Relaxed structures: Fm-3m Pt(111) on R-3m MgB9N(0001)

4 cells of Pt(111) on 1 of MgB9N(0001), with [1-10] along [1-210]; the film is strained by −1.6% and −1.6% in the plane and +2.4% along its normal. The learned potential PET-MAD placed the film on the substrate, for up to three pairs of terminations. DFT then relaxed up to 6 Å on each side of the interface, with the rest of the substrate held and the rest of the film rigid, and the same atoms of each slab alone.

The interface (B54Mg6N6Pt24), relaxed in r2SCAN+rVV10:
90
Lattice="5.4759 0 0 -2.7379 4.7423 0 0 0 46.08" pbc="T T F"
Mg 5.45 0.011 6.991
B 2.739 0.655 7.101
B 1.937 2.05 7.1
B 3.545 2.05 7.087
B -0.872 2.657 8.239
B 0.871 2.66 8.24
B 0 4.17 8.239
N 0.001 0 9.056
B 0.001 1.488 9.327
B -1.448 3.998 9.325
B 1.45 3.998 9.328
B 2.738 0.099 9.939
B 1.456 2.321 9.939
B 4.023 2.322 9.939
N 2.739 1.581 10.287
B 0.001 2.143 10.989
B -0.882 3.671 10.989
B 0.884 3.672 10.989
B 0 1.006 12.238
B -1.867 4.239 12.238
B 1.867 4.239 12.238
Mg 2.738 1.581 12.38
Mg 0 3.162 13.541
B 0.871 0.503 13.682
B 4.604 0.503 13.682
B 2.738 3.736 13.682
B 1.853 1.07 14.937
B 3.623 1.07 14.937
B 2.738 2.603 14.937
N 0 3.162 15.626
B -1.283 2.421 15.966
B 1.283 2.421 15.966
B 0 4.643 15.966
B 1.283 0.741 16.609
B 4.193 0.741 16.609
B 2.738 3.26 16.609
N 0 0 16.949
B 2.738 0.559 17.638
B 1.853 2.092 17.638
B 3.623 2.092 17.638
B -0.871 2.658 18.893
B 0.871 2.658 18.893
B 0 4.168 18.893
Mg 0 0 19.034
Mg 2.738 1.581 20.195
B 0 2.155 20.337
B -0.871 3.665 20.337
B 0.871 3.665 20.337
B 0 1.014 21.582
B -1.861 4.236 21.582
B 1.86 4.236 21.582
N 2.738 1.581 22.287
B 1.454 0.84 22.627
B 4.021 0.84 22.627
B 2.737 3.064 22.627
B 0 1.672 23.241
B -1.29 3.906 23.241
B 1.29 3.907 23.24
N 0 3.162 23.448
B 0.9 0.52 24.332
B 4.576 0.519 24.333
B 2.738 3.704 24.332
Mg 0.004 3.171 25.4
B 1.843 1.066 25.683
B 3.634 1.065 25.685
B 2.737 2.614 25.682
Pt 2.743 0.012 27.405
Pt 1.383 2.367 27.409
Pt 4.103 2.367 27.401
Pt 0.004 0.002 27.485
Pt -0.019 1.599 29.766
Pt -1.382 3.962 29.764
Pt 1.346 3.963 29.767
Pt 2.716 1.596 29.853
Pt 1.355 0.796 32.13
Pt 4.099 0.796 32.127
Pt -0.013 3.171 32.086
Pt 2.727 3.173 32.13
Pt -1.337 2.354 34.427
Pt 1.401 2.354 34.427
Pt -2.706 4.725 34.427
Pt 0.032 4.725 34.427
Pt 0.032 1.562 36.733
Pt 2.771 1.562 36.733
Pt -1.336 3.933 36.733
Pt 1.401 3.933 36.733
Pt 1.401 0.775 39.079
Pt 4.139 0.775 39.079
Pt 0.032 3.146 39.079
Pt 2.77 3.146 39.079

The strained slab of Fm-3m Pt(111) alone (Pt24), relaxed in r2SCAN+rVV10:
24
Lattice="5.4759 0 0 -2.7379 4.7423 0 0 0 25.6" pbc="T T F"
Pt 2.508 0.132 7.012
Pt 5.246 0.132 7.012
Pt 1.139 2.503 7.012
Pt 3.877 2.503 7.012
Pt -0.163 1.674 9.347
Pt 2.575 1.674 9.347
Pt -1.532 4.045 9.347
Pt 1.206 4.045 9.347
Pt 1.317 0.82 11.654
Pt 4.055 0.82 11.654
Pt -0.052 3.191 11.654
Pt 2.686 3.191 11.654
Pt 2.728 0.005 13.95
Pt 5.466 0.005 13.95
Pt 1.359 2.376 13.95
Pt 4.097 2.376 13.95
Pt -0.01 1.585 16.256
Pt 2.728 1.585 16.256
Pt -1.379 3.956 16.256
Pt 1.359 3.956 16.256
Pt 1.358 0.798 18.602
Pt 4.096 0.798 18.602
Pt -0.011 3.169 18.602
Pt 2.727 3.169 18.602
